Relaxed structures from a DFT study of an adlayer of CO on Si-terminated C54-TiSi2(111)

They can include metastable forms and reference structures, such as a clean host or a free molecule. Learned potentials proposed many of the starting structures, and made any amorphous part.

A slab (C21O21Si48Ti24), relaxed in rev-vdW-DF2 with the first 30 atoms held:
114
Lattice="11.8869 0 0 -3.2621 11.4608 0 0 0 25" pbc="T T F"
Si 0.07 2.651 6
Si 6.014 2.651 6
Si 2.945 6.471 6
Si 8.889 6.471 6
Si -0.123 10.292 6
Si 5.82 10.292 6
Si 3.042 1.896 6.934
Si 8.986 1.896 6.934
Si -0.026 5.716 6.934
Si 5.917 5.716 6.934
Si 2.849 9.536 6.934
Si 8.792 9.536 6.934
Ti 5.072 0.384 7.256
Ti 11.016 0.384 7.256
Ti 2.004 4.204 7.256
Ti 7.947 4.204 7.256
Ti -1.065 8.024 7.256
Ti 4.879 8.024 7.256
Ti -0.968 3.448 8.19
Ti 4.975 3.448 8.19
Ti 1.907 7.269 8.19
Ti 7.85 7.269 8.19
Ti -1.162 11.089 8.19
Ti 4.782 11.089 8.19
Si 1.062 1.936 8.512
Si 7.005 1.936 8.512
Si 3.937 5.757 8.512
Si 9.88 5.757 8.512
Si 0.868 9.577 8.512
Si 6.812 9.577 8.512
Si 3.978 1.21 9.424
Si 9.931 1.221 9.444
Si 0.872 5.025 9.426
Si 6.815 5.055 9.402
Si -2.139 8.853 9.403
Si 3.802 8.87 9.39
Si 2.897 3.463 9.735
Si 8.837 3.484 9.704
Si -0.178 7.3 9.723
Si 5.787 7.33 9.741
Si 2.708 11.122 9.72
Si 8.672 11.122 9.707
Si 5.86 2.687 10.496
Si 8.735 6.401 10.521
Si 2.806 6.474 10.484
Si 5.742 10.331 10.646
Si -0.071 2.657 10.672
Si -0.234 10.283 10.671
Ti 1.83 8.801 10.938
Ti 7.798 8.778 11.013
Ti 4.91 5.073 11.113
Ti 2.053 1.17 11.193
Ti 7.952 1.199 11.197
Ti -1.042 5.008 11.247
Ti 10.927 0.252 11.974
Ti 4.947 0.38 12.016
Ti 7.749 4.198 11.952
Ti 1.921 4.258 11.974
Ti -1.343 7.956 12.011
Ti 4.606 8.082 11.988
Si 0.891 6.719 12.071
Si 3.714 10.394 12.064
Si 9.843 2.737 12.204
Si 4.077 2.99 12.195
Si -2.116 10.387 12.268
Si 6.686 6.56 12.563
C 5.602 4.108 12.944
C 8.222 7.847 12.927
C 2.297 7.988 12.857
Si 6.315 2.302 13.023
C 2.748 0.975 13.121
Si 9.127 6.143 13.063
Si 3.164 6.257 13.085
C 8.407 0.836 13.17
Si 0.797 2.242 13.166
C -0.505 4.796 13.25
Si 6.762 9.636 13.368
C -1.057 9.576 13.587
C 10.851 2.301 13.728
Si 0.815 9.973 13.733
C 2.622 3.84 13.818
C -0.58 7.476 13.8
C 2.474 11.349 13.812
C 8.284 11.289 13.836
C 8.338 3.884 13.854
C 4.733 8.464 13.97
O 1.9 8.677 13.984
O 7.879 8.56 14.103
O 5.491 4.712 14.238
O 8.494 0.768 14.348
O 3.018 0.957 14.297
O -0.351 4.795 14.42
C 6.252 5.905 14.361
O 10.666 2.204 14.944
O 2.997 3.667 14.931
O -0.177 7.29 14.891
O 2.892 11.179 14.92
O 8.54 3.763 15.008
O -1.281 9.676 14.977
O 8.551 11.218 14.99
C 6.214 2.34 15.05
C 9.196 6.275 15.133
C 2.952 6.359 15.051
O 4.568 8.572 15.131
C 0.941 2.006 15.349
O 6.459 6.324 15.47
C 0.017 10.071 15.515
C 6.374 10.205 15.625
O 5.928 2.35 16.143
O 2.745 6.376 16.163
O 9.307 6.547 16.222
O 1.211 2.045 16.451
O 0.181 10.257 16.674
O 6.187 10.496 16.701

A slab (C21O21Si48Ti24), relaxed in rev-vdW-DF2 with the first 30 atoms held:
114
Lattice="11.8869 0 0 -3.2621 11.4608 0 0 0 25" pbc="T T F"
Si 0.07 2.651 6
Si 6.014 2.651 6
Si 2.945 6.471 6
Si 8.889 6.471 6
Si -0.123 10.292 6
Si 5.82 10.292 6
Si 3.042 1.896 6.934
Si 8.986 1.896 6.934
Si -0.026 5.716 6.934
Si 5.917 5.716 6.934
Si 2.849 9.536 6.934
Si 8.792 9.536 6.934
Ti 5.072 0.384 7.256
Ti 11.016 0.384 7.256
Ti 2.004 4.204 7.256
Ti 7.947 4.204 7.256
Ti -1.065 8.024 7.256
Ti 4.879 8.024 7.256
Ti -0.968 3.448 8.19
Ti 4.975 3.448 8.19
Ti 1.907 7.269 8.19
Ti 7.85 7.269 8.19
Ti -1.162 11.089 8.19
Ti 4.782 11.089 8.19
Si 1.062 1.936 8.512
Si 7.005 1.936 8.512
Si 3.937 5.757 8.512
Si 9.88 5.757 8.512
Si 0.868 9.577 8.512
Si 6.812 9.577 8.512
Si 3.948 1.214 9.439
Si 9.931 1.226 9.372
Si 0.887 5.04 9.41
Si 6.858 5.075 9.425
Si -2.141 8.853 9.438
Si 3.751 8.86 9.403
Si 2.888 3.465 9.679
Si 8.852 3.487 9.693
Si -0.193 7.269 9.721
Si 5.779 7.31 9.719
Si 2.674 11.151 9.663
Si 8.658 11.1 9.757
Si -0.076 2.639 10.512
Si 5.921 2.791 10.528
Si 2.727 6.4 10.508
Si 5.848 10.369 10.637
Si 8.762 6.479 10.658
Si -0.253 10.305 10.674
Ti 7.936 1.178 10.956
Ti -1.034 4.966 11.093
Ti 1.81 8.74 11.146
Ti 2.008 1.199 11.21
Ti 4.886 5.091 11.188
Ti 7.84 8.829 11.158
Si 3.65 10.377 11.743
Ti 7.828 4.144 11.942
Ti 1.801 4.209 11.908
Si 3.975 2.841 12.016
Ti -1.233 7.972 11.971
Ti 4.874 8.212 11.987
Ti 4.861 0.415 12.057
Ti 10.835 0.413 12.111
Si 9.956 2.857 12.15
Si 6.854 6.607 12.201
Si -2.156 10.412 12.33
Si 0.694 6.518 12.365
Si 6.481 2.206 12.797
C 7.083 0.443 12.903
Si 3.213 6.502 12.854
Si 0.525 2.249 13.001
C -0.351 3.924 12.968
C 3.034 8.684 12.952
C 2.552 1.226 13.186
C 5.235 4.824 13.218
Si 9.667 5.858 13.173
C 8.012 8.748 13.208
Si 0.694 9.611 13.191
Si 5.767 10.427 13.344
C 9.996 1.247 13.749
C 2.511 4.053 13.82
C 7.862 6.169 13.813
C 7.915 3.561 13.924
C 5.303 7.764 13.931
C -0.951 10.213 13.93
C 8.438 11.309 13.869
C -1.187 7.731 14.03
O 4.459 11.351 14.025
C 1.625 6.505 14.068
C 4.974 0.514 14.152
O 3.005 8.96 14.283
O 2.653 1.315 14.377
O -0.408 4.249 14.357
O 5.309 4.742 14.382
O 8.047 8.719 14.385
O 9.765 1.593 14.85
C 10.406 5.045 14.771
C 1.665 9.227 14.81
O 2.821 3.945 14.934
O 7.586 6.101 14.983
O 8.597 11.198 15.029
C 0.64 2.284 15.059
O 7.897 3.36 15.071
O 5.422 7.548 15.063
O -1.112 10.278 15.114
O 1.437 6.344 15.232
O -1.157 7.704 15.192
O 5.173 0.621 15.281
C 6.143 10.154 15.393
O 10.132 5.117 15.928
O 1.505 9.285 15.981
O 0.622 2.281 16.189
O 6.167 10.069 16.516
C 3.858 6.03 17.334
O 3.98 5.793 18.435

A slab (C24O24Si48Ti24), relaxed in rev-vdW-DF2 with the first 30 atoms held:
120
Lattice="11.8869 0 0 -3.2621 11.4608 0 0 0 25" pbc="T T F"
Si 0.07 2.651 6
Si 6.014 2.651 6
Si 2.945 6.471 6
Si 8.889 6.471 6
Si -0.123 10.292 6
Si 5.82 10.292 6
Si 3.042 1.896 6.934
Si 8.986 1.896 6.934
Si -0.026 5.716 6.934
Si 5.917 5.716 6.934
Si 2.849 9.536 6.934
Si 8.792 9.536 6.934
Ti 5.072 0.384 7.256
Ti 11.016 0.384 7.256
Ti 2.004 4.204 7.256
Ti 7.947 4.204 7.256
Ti -1.065 8.024 7.256
Ti 4.879 8.024 7.256
Ti -0.968 3.448 8.19
Ti 4.975 3.448 8.19
Ti 1.907 7.269 8.19
Ti 7.85 7.269 8.19
Ti -1.162 11.089 8.19
Ti 4.782 11.089 8.19
Si 1.062 1.936 8.512
Si 7.005 1.936 8.512
Si 3.937 5.757 8.512
Si 9.88 5.757 8.512
Si 0.868 9.577 8.512
Si 6.812 9.577 8.512
Si 3.951 1.259 9.421
Si 9.943 1.254 9.395
Si 0.926 5.009 9.428
Si 6.88 5.024 9.43
Si -2.16 8.844 9.418
Si 3.777 8.79 9.368
Si 2.576 11.151 9.555
Si 2.918 3.472 9.723
Si 8.875 3.495 9.744
Si -0.18 7.241 9.686
Si 5.82 7.268 9.718
Si 8.62 11.095 9.7
Si 5.848 2.642 10.649
Si 2.753 6.442 10.617
Si -0.353 10.291 10.559
Si 5.868 10.348 10.57
Si -0.095 2.683 10.674
Si 8.741 6.5 10.674
Ti 7.968 1.191 11.033
Ti 1.986 1.192 11.069
Ti -0.997 5.048 11.111
Ti 4.946 5.022 11.144
Ti 1.784 8.808 11.063
Ti 7.827 8.86 11.162
Si 3.664 10.351 11.44
Ti -1.209 7.988 11.885
Ti 4.781 8.105 11.855
Ti 4.872 0.409 11.962
Ti 10.77 0.42 12.024
Ti 1.954 4.155 12.012
Ti 7.769 4.204 11.951
Si 6.848 6.722 12.275
Si -2.242 10.469 12.264
Si 9.985 3.047 12.379
Si 0.911 6.698 12.403
Si 4.341 2.925 12.508
C 6.86 0.226 12.817
C 3.031 1.522 12.823
Si 0.278 9.873 12.82
C 0.139 4.915 12.927
Si 3.525 6.164 12.898
C 9.226 1.311 12.996
C 2.314 8.919 13.031
Si 0.721 2.098 13.184
C 5.387 5.044 13.169
Si 9.606 5.926 13.187
C 8.142 8.914 13.206
Si 5.716 10.184 13.218
Si 7.208 2.049 13.301
C 5.048 7.821 13.829
O 4.233 10.89 13.778
C 7.889 6.487 13.923
C -0.749 7.853 13.871
C -1.223 10.41 13.95
C 11.168 0.137 13.979
C 7.989 4.019 13.992
C 2.574 4.082 13.985
C 1.579 11.427 14.014
C 5.526 2.526 14.124
C 10.95 2.763 14.063
C 2.036 6.621 14.095
O 2.981 1.385 14.205
O 8.618 1.522 14.178
O 2.556 8.983 14.191
O -0.011 4.943 14.278
O 5.379 5.147 14.367
O 8.206 8.952 14.383
C 1.685 1.646 14.777
C -1.336 5.365 14.777
O 5.124 7.716 14.996
O -0.535 7.882 15.021
O 11.237 0.034 15.134
O 2.846 4.065 15.112
O 7.599 6.51 15.083
O -1.427 10.336 15.117
O 1.711 11.222 15.14
O 10.688 2.628 15.21
O 7.996 3.949 15.158
O 5.257 2.609 15.282
O 1.861 6.562 15.259
C 5.947 10.019 15.339
O 10.35 5.364 15.939
O 1.536 1.627 15.951
O 5.906 10.097 16.461
C 7.332 1.319 17.147
C 2.812 9.085 17.378
C 4.911 5.626 17.537
O 5.721 4.836 17.598
O 1.747 8.788 17.625
O 7.125 1.736 18.18

A slab (C24O24Si48Ti24), relaxed in rev-vdW-DF2 with the first 30 atoms held:
120
Lattice="11.8869 0 0 -3.2621 11.4608 0 0 0 25" pbc="T T F"
Si 0.07 2.651 6
Si 6.014 2.651 6
Si 2.945 6.471 6
Si 8.889 6.471 6
Si -0.123 10.292 6
Si 5.82 10.292 6
Si 3.042 1.896 6.934
Si 8.986 1.896 6.934
Si -0.026 5.716 6.934
Si 5.917 5.716 6.934
Si 2.849 9.536 6.934
Si 8.792 9.536 6.934
Ti 5.072 0.384 7.256
Ti 11.016 0.384 7.256
Ti 2.004 4.204 7.256
Ti 7.947 4.204 7.256
Ti -1.065 8.024 7.256
Ti 4.879 8.024 7.256
Ti -0.968 3.448 8.19
Ti 4.975 3.448 8.19
Ti 1.907 7.269 8.19
Ti 7.85 7.269 8.19
Ti -1.162 11.089 8.19
Ti 4.782 11.089 8.19
Si 1.062 1.936 8.512
Si 7.005 1.936 8.512
Si 3.937 5.757 8.512
Si 9.88 5.757 8.512
Si 0.868 9.577 8.512
Si 6.812 9.577 8.512
Si 3.995 1.194 9.428
Si 9.939 1.194 9.428
Si 0.926 5.015 9.428
Si 6.87 5.015 9.428
Si -2.142 8.835 9.428
Si 3.801 8.835 9.428
Si 2.911 3.434 9.703
Si 8.855 3.434 9.703
Si -0.157 7.254 9.703
Si 5.786 7.254 9.703
Si 2.718 11.074 9.703
Si 8.661 11.074 9.703
Si -0.109 2.643 10.651
Si 5.835 2.643 10.65
Si 2.766 6.463 10.651
Si 8.71 6.463 10.651
Si -0.303 10.283 10.651
Si 5.641 10.283 10.651
Ti 2.045 1.203 11.072
Ti 7.988 1.202 11.072
Ti -1.024 5.023 11.073
Ti 4.919 5.023 11.072
Ti 1.851 8.843 11.072
Ti 7.794 8.843 11.072
Ti 4.898 0.387 11.905
Ti 10.841 0.387 11.905
Ti 1.829 4.207 11.905
Ti 7.772 4.207 11.904
Ti -1.24 8.028 11.905
Ti 4.704 8.027 11.905
Si 4.035 2.934 12.34
Si 9.979 2.935 12.341
Si 0.966 6.755 12.34
Si 6.91 6.755 12.341
Si -2.102 10.575 12.34
Si 3.841 10.575 12.34
C 3.147 1.212 12.889
C 9.09 1.212 12.888
C 0.078 5.032 12.888
C 6.022 5.033 12.888
C 2.954 8.852 12.888
C 8.897 8.853 12.888
Si 0.767 2.012 13.139
Si 6.711 2.011 13.138
Si 3.642 5.832 13.139
Si 9.585 5.832 13.139
Si 0.574 9.652 13.139
Si 6.517 9.652 13.139
C 5.263 0.105 13.886
C 11.207 0.106 13.887
C 2.195 3.926 13.887
C 8.138 3.926 13.887
C -0.874 7.746 13.887
C 5.07 7.746 13.887
C 5.094 2.739 13.988
C 11.037 2.739 13.989
C 2.025 6.559 13.988
C 7.969 6.56 13.989
C -1.043 10.38 13.988
C 4.901 10.38 13.988
O 3.01 1.181 14.23
O 8.953 1.181 14.229
O -0.059 5.001 14.23
O 5.885 5.002 14.229
O 2.816 8.821 14.229
O 8.759 8.822 14.229
C 1.685 1.479 14.763
C 7.628 1.479 14.762
C -1.383 5.3 14.763
C 4.56 5.3 14.762
C 1.492 9.119 14.763
C 7.435 9.12 14.763
O 5.348 0.052 15.045
O 11.291 0.052 15.045
O 2.279 3.873 15.045
O 8.223 3.873 15.045
O -0.79 7.693 15.045
O 5.155 7.693 15.045
O 4.872 2.63 15.148
O 10.815 2.63 15.148
O 1.803 6.45 15.148
O 7.747 6.45 15.149
O -1.265 10.27 15.148
O 4.679 10.27 15.148
O 1.503 1.417 15.924
O 7.446 1.417 15.923
O 4.378 5.237 15.923
O 10.322 5.237 15.924
O 1.309 9.056 15.924
O 7.253 9.057 15.924

A slab (C24O24Si48Ti24), relaxed in rev-vdW-DF2 with the first 30 atoms held:
120
Lattice="11.8869 0 0 -3.2621 11.4608 0 0 0 25" pbc="T T F"
Si 0.07 2.651 6
Si 6.014 2.651 6
Si 2.945 6.471 6
Si 8.889 6.471 6
Si -0.123 10.292 6
Si 5.82 10.292 6
Si 3.042 1.896 6.934
Si 8.986 1.896 6.934
Si -0.026 5.716 6.934
Si 5.917 5.716 6.934
Si 2.849 9.536 6.934
Si 8.792 9.536 6.934
Ti 5.072 0.384 7.256
Ti 11.016 0.384 7.256
Ti 2.004 4.204 7.256
Ti 7.947 4.204 7.256
Ti -1.065 8.024 7.256
Ti 4.879 8.024 7.256
Ti -0.968 3.448 8.19
Ti 4.975 3.448 8.19
Ti 1.907 7.269 8.19
Ti 7.85 7.269 8.19
Ti -1.162 11.089 8.19
Ti 4.782 11.089 8.19
Si 1.062 1.936 8.512
Si 7.005 1.936 8.512
Si 3.937 5.757 8.512
Si 9.88 5.757 8.512
Si 0.868 9.577 8.512
Si 6.812 9.577 8.512
Si 3.995 1.197 9.434
Si 9.956 1.194 9.401
Si 0.93 5.011 9.434
Si 6.869 5.021 9.426
Si -2.139 8.845 9.429
Si 3.789 8.818 9.428
Si 2.911 3.435 9.709
Si 8.848 3.44 9.687
Si -0.157 7.254 9.709
Si 5.79 7.257 9.709
Si 2.702 11.053 9.696
Si 8.66 11.087 9.722
Si 5.821 2.638 10.635
Si 5.646 10.257 10.637
Si -0.11 2.645 10.659
Si 2.762 6.452 10.665
Si 8.717 6.474 10.651
Si -0.3 10.294 10.665
Ti 7.951 1.157 10.905
Ti 2.042 1.205 11.083
Ti -1.016 5.026 11.081
Ti 4.921 5.021 11.081
Ti 1.85 8.838 11.087
Ti 7.798 8.851 11.076
Ti 4.945 0.398 11.923
Ti 10.755 0.402 11.944
Ti 7.779 4.241 11.892
Ti -1.23 8.041 11.915
Ti 4.7 8.015 11.92
Ti 1.864 4.163 11.956
Si 9.958 2.957 12.325
Si 0.953 6.731 12.347
Si 3.855 10.54 12.307
Si 4.156 2.938 12.437
Si 6.937 6.782 12.357
Si -2.116 10.605 12.353
C 8.973 1.264 12.775
C 3.148 1.281 12.896
C 0.083 4.988 12.902
C 6.024 5.084 12.881
C 2.95 8.843 12.9
C 8.912 8.879 12.891
Si 6.923 2.02 13.064
Si 9.596 5.826 13.142
Si 6.519 9.628 13.142
Si 0.586 9.699 13.148
Si 0.707 1.969 13.152
Si 3.634 5.833 13.16
C 5.464 0.161 13.9
C 8.086 3.89 13.89
C -0.846 7.749 13.896
C 5.054 7.77 13.914
C 10.929 0.147 13.957
O 8.292 1.369 13.955
C 5.318 2.702 14.042
C 10.92 2.72 13.992
C 2.205 3.901 13.954
C 2.014 6.556 13.996
C 7.995 6.562 14.005
C -1.042 10.397 13.992
C 4.925 10.447 13.971
O 3.017 1.224 14.241
O -0.062 4.958 14.245
O 5.894 5.043 14.224
O 8.771 8.838 14.239
O 2.825 8.86 14.244
C 1.636 1.436 14.763
C -1.39 5.28 14.766
C 4.571 5.299 14.765
C 7.457 9.114 14.766
C 1.506 9.194 14.771
O 5.678 0.116 15.042
O 8.133 3.783 15.046
O 10.915 0.155 15.119
O 10.663 2.61 15.143
O 2.286 3.844 15.11
O -0.749 7.688 15.053
O 5.133 7.73 15.073
O 4.758 10.411 15.141
O 5.127 2.611 15.208
O 7.778 6.444 15.165
O 1.79 6.478 15.159
O -1.265 10.27 15.151
O 1.431 1.341 15.916
O 4.395 5.215 15.927
O 10.298 5.219 15.924
O 7.271 9.048 15.928
O 1.327 9.18 15.935
C 8.147 1.371 17.203
O 9.036 1.182 17.88

A slab (C24O24Si48Ti24), relaxed in rev-vdW-DF2 with the first 30 atoms held:
120
Lattice="11.8869 0 0 -3.2621 11.4608 0 0 0 25" pbc="T T F"
Si 0.07 2.651 6
Si 6.014 2.651 6
Si 2.945 6.471 6
Si 8.889 6.471 6
Si -0.123 10.292 6
Si 5.82 10.292 6
Si 3.042 1.896 6.934
Si 8.986 1.896 6.934
Si -0.026 5.716 6.934
Si 5.917 5.716 6.934
Si 2.849 9.536 6.934
Si 8.792 9.536 6.934
Ti 5.072 0.384 7.256
Ti 11.016 0.384 7.256
Ti 2.004 4.204 7.256
Ti 7.947 4.204 7.256
Ti -1.065 8.024 7.256
Ti 4.879 8.024 7.256
Ti -0.968 3.448 8.19
Ti 4.975 3.448 8.19
Ti 1.907 7.269 8.19
Ti 7.85 7.269 8.19
Ti -1.162 11.089 8.19
Ti 4.782 11.089 8.19
Si 1.062 1.936 8.512
Si 7.005 1.936 8.512
Si 3.937 5.757 8.512
Si 9.88 5.757 8.512
Si 0.868 9.577 8.512
Si 6.812 9.577 8.512
Si 3.996 1.206 9.431
Si 9.941 1.201 9.422
Si 0.927 5.021 9.425
Si 6.871 5.02 9.42
Si -2.138 8.835 9.43
Si 3.799 8.834 9.428
Si 2.912 3.437 9.697
Si 8.84 3.435 9.682
Si -0.156 7.257 9.705
Si 5.787 7.258 9.702
Si 2.72 11.077 9.709
Si 8.662 11.071 9.695
Si -0.108 2.643 10.649
Si 5.844 2.647 10.631
Si 8.708 6.464 10.65
Si 5.636 10.28 10.649
Si 2.77 6.459 10.653
Si -0.299 10.293 10.665
Ti 2.058 1.222 11.135
Ti 7.993 1.201 11.075
Ti -1.024 5.027 11.067
Ti 4.937 5.037 11.068
Ti 1.847 8.834 11.073
Ti 7.793 8.841 11.076
Ti 4.906 0.371 11.89
Ti 10.842 0.381 11.892
Ti 1.835 4.202 11.901
Ti 7.773 4.214 11.893
Ti -1.239 8.021 11.912
Ti 4.703 8.023 11.907
Si 4.034 2.932 12.268
Si 9.937 2.918 12.304
Si 6.913 6.759 12.348
Si -2.123 10.55 12.332
Si 3.823 10.57 12.345
Si 0.979 6.753 12.356
C 9.091 1.152 12.89
C 0.074 5.045 12.876
C 6.02 5.033 12.893
C 2.945 8.83 12.888
C 8.893 8.82 12.894
C 2.907 1.213 13.035
Si 6.743 2.026 13.132
Si 3.647 5.8 13.144
Si 9.588 5.825 13.143
Si 0.563 9.644 13.147
Si 6.514 9.65 13.142
Si 0.727 2.085 13.167
C 11.241 0.079 13.836
C 5.289 0.073 13.874
C 5.109 2.693 13.901
C 10.96 2.744 13.937
C 2.212 3.872 13.857
C 8.138 3.925 13.871
C -0.884 7.747 13.9
C 5.07 7.724 13.888
C 2.034 6.526 14.004
C 7.972 6.55 13.994
C -1.064 10.385 13.979
C 4.89 10.355 13.995
O 8.959 1.123 14.227
O 3.016 1.162 14.242
O -0.055 4.979 14.222
O 5.889 4.995 14.234
O 2.807 8.785 14.227
O 8.754 8.811 14.238
C 7.64 1.473 14.762
C -1.372 5.287 14.763
C 4.563 5.264 14.768
C 1.483 9.096 14.764
C 7.433 9.119 14.764
O 5.394 0.014 15.031
O 11.359 0.031 15.001
O 2.324 3.754 15.014
O 8.22 3.87 15.03
O 5.161 7.663 15.046
O 4.851 2.594 15.062
O 10.739 2.617 15.106
O -0.811 7.697 15.059
O -1.278 10.339 15.146
O 1.812 6.399 15.163
O 7.753 6.441 15.155
O 4.657 10.236 15.152
C 1.138 1.687 15.306
O 7.46 1.415 15.923
O 4.377 5.191 15.928
O 10.339 5.221 15.925
O 1.304 9.027 15.925
O 7.248 9.069 15.927
O 1.34 1.564 16.412

A slab (C24O24Si48Ti24), relaxed in rev-vdW-DF2 with the first 30 atoms held:
120
Lattice="11.8869 0 0 -3.2621 11.4608 0 0 0 25" pbc="T T F"
Si 0.07 2.651 6
Si 6.014 2.651 6
Si 2.945 6.471 6
Si 8.889 6.471 6
Si -0.123 10.292 6
Si 5.82 10.292 6
Si 3.042 1.896 6.934
Si 8.986 1.896 6.934
Si -0.026 5.716 6.934
Si 5.917 5.716 6.934
Si 2.849 9.536 6.934
Si 8.792 9.536 6.934
Ti 5.072 0.384 7.256
Ti 11.016 0.384 7.256
Ti 2.004 4.204 7.256
Ti 7.947 4.204 7.256
Ti -1.065 8.024 7.256
Ti 4.879 8.024 7.256
Ti -0.968 3.448 8.19
Ti 4.975 3.448 8.19
Ti 1.907 7.269 8.19
Ti 7.85 7.269 8.19
Ti -1.162 11.089 8.19
Ti 4.782 11.089 8.19
Si 1.062 1.936 8.512
Si 7.005 1.936 8.512
Si 3.937 5.757 8.512
Si 9.88 5.757 8.512
Si 0.868 9.577 8.512
Si 6.812 9.577 8.512
Si 3.99 1.2 9.431
Si 9.982 1.233 9.363
Si 0.951 5.021 9.423
Si 6.845 5.026 9.42
Si 3.783 8.843 9.42
Si -2.14 8.85 9.416
Si 2.918 3.433 9.706
Si 8.856 3.451 9.687
Si -0.172 7.248 9.668
Si 5.785 7.276 9.723
Si 2.686 11.062 9.686
Si 8.658 11.083 9.694
Si -0.12 2.634 10.649
Si 5.78 2.616 10.636
Si 8.708 6.452 10.62
Si 5.686 10.281 10.586
Si 2.782 6.468 10.68
Si -0.289 10.265 10.676
Ti 7.953 1.21 10.88
Ti 2.017 1.185 11.058
Ti -1.005 5.026 11.063
Ti 7.811 8.836 11.078
Ti 4.94 5.027 11.196
Ti 1.89 8.86 11.203
Ti 4.856 0.333 11.94
Ti 10.832 0.386 11.905
Ti 7.763 4.186 11.908
Ti -1.24 8.012 11.884
Ti 4.709 8.044 11.925
Ti 1.902 4.15 11.958
Si 3.866 10.599 12.168
Si 0.86 6.636 12.259
Si 6.857 6.727 12.26
Si -2.132 10.545 12.314
Si 4.214 2.904 12.509
Si 10.047 3.202 12.468
O 9.231 1.595 12.618
C 7.893 2.196 12.675
C 3.043 1.351 12.869
C 0.097 4.816 12.9
C 8.891 8.774 12.911
Si 0.677 1.982 13.134
C 5.653 4.978 13.135
Si 9.637 5.907 13.123
C 2.698 8.892 13.136
Si 6.588 9.582 13.123
Si 3.551 6.019 13.19
Si 0.516 9.61 13.209
Si 6.609 1.306 13.614
C 5.092 10.509 13.605
C -0.906 7.695 13.828
C 11.164 0.08 13.896
C 2.318 3.948 13.924
C 8.051 3.862 13.917
C 7.943 6.435 13.871
C 1.851 6.592 13.904
C 5.087 7.728 13.894
C 1.642 11.395 13.921
C -1.102 10.384 13.96
C 10.894 2.716 14.108
O 2.917 1.287 14.235
C 5.244 2.571 14.219
O -0.069 4.831 14.248
O 5.755 4.976 14.331
O 8.768 8.757 14.252
O 2.927 8.979 14.324
C -1.4 5.242 14.734
C 1.601 1.512 14.758
C 7.455 9.073 14.779
O 4.971 10.808 14.891
O 7.681 6.363 15.039
O -0.844 7.642 15.001
O 11.188 0.036 15.058
O 8.088 3.61 15.052
O 2.417 3.891 15.084
O 1.626 6.584 15.084
O 5.215 7.655 15.052
O -1.338 10.304 15.131
O 1.674 11.326 15.108
C 7.433 0.555 15.211
O 10.648 2.482 15.24
O 4.922 2.653 15.363
C 0.897 9.154 15.38
C 3.855 5.739 15.507
O 1.411 1.467 15.924
O 10.25 5.156 15.884
O 7.265 9.017 15.941
O 7.469 0.955 16.319
O 1.079 9.008 16.488
O 4.087 5.607 16.607
